Relaxed crystal structures

KTlF2 (Fm-3m), relaxed in r2SCAN:
{"group": "Fm-3m", "cell": {"a": 6.607}, "sites": [["K", "4a", 0, 0, 0], ["Tl", "4b", 0.5, 0.5, 0.5], ["F", "8c", 0.25, 0.25, 0.25]]}

K3AgF4 (Pm-3m), relaxed in r2SCAN:
{"group": "Pm-3m", "cell": {"a": 5.2}, "sites": [["Ag", "1a", 0, 0, 0], ["K", "3c", 0, 0.5, 0.5], ["F", "1b", 0.5, 0.5, 0.5], ["F", "3d", 0.5, 0, 0]]}

KTlF2 (P4mm), relaxed in r2SCAN:
{"group": "P4mm", "cell": {"a": 3.856, "c": 5.486}, "sites": [["K", "1a", 0, 0, 0], ["Tl", "1b", 0.5, 0.5, 0.4958], ["F", "1a", 0, 0, 0.5131], ["F", "1b", 0.5, 0.5, 0.9597]]}

K3TlF4 (Pm-3m), relaxed in LDA:
{"group": "Pm-3m", "cell": {"a": 5.241}, "sites": [["Tl", "1a", 0, 0, 0], ["K", "3c", 0, 0.5, 0.5], ["F", "1b", 0.5, 0.5, 0.5], ["F", "3d", 0.5, 0, 0]]}

K2TlAgF4 (P4/mmm), relaxed in r2SCAN:
{"group": "P4/mmm", "cell": {"a": 5.265, "c": 5.297}, "sites": [["Tl", "1a", 0, 0, 0], ["Ag", "1c", 0.5, 0.5, 0], ["K", "2e", 0, 0.5, 0.5], ["F", "2f", 0, 0.5, 0], ["F", "1b", 0, 0, 0.5], ["F", "1d", 0.5, 0.5, 0.5]]}

K3YF6 (Fm-3m), relaxed in r2SCAN:
{"group": "Fm-3m", "cell": {"a": 9.267}, "sites": [["Y", "4a", 0, 0, 0], ["K", "4b", 0.5, 0.5, 0.5], ["K", "8c", 0.25, 0.25, 0.25], ["F", "24e", 0.2322, 0, 0]]}
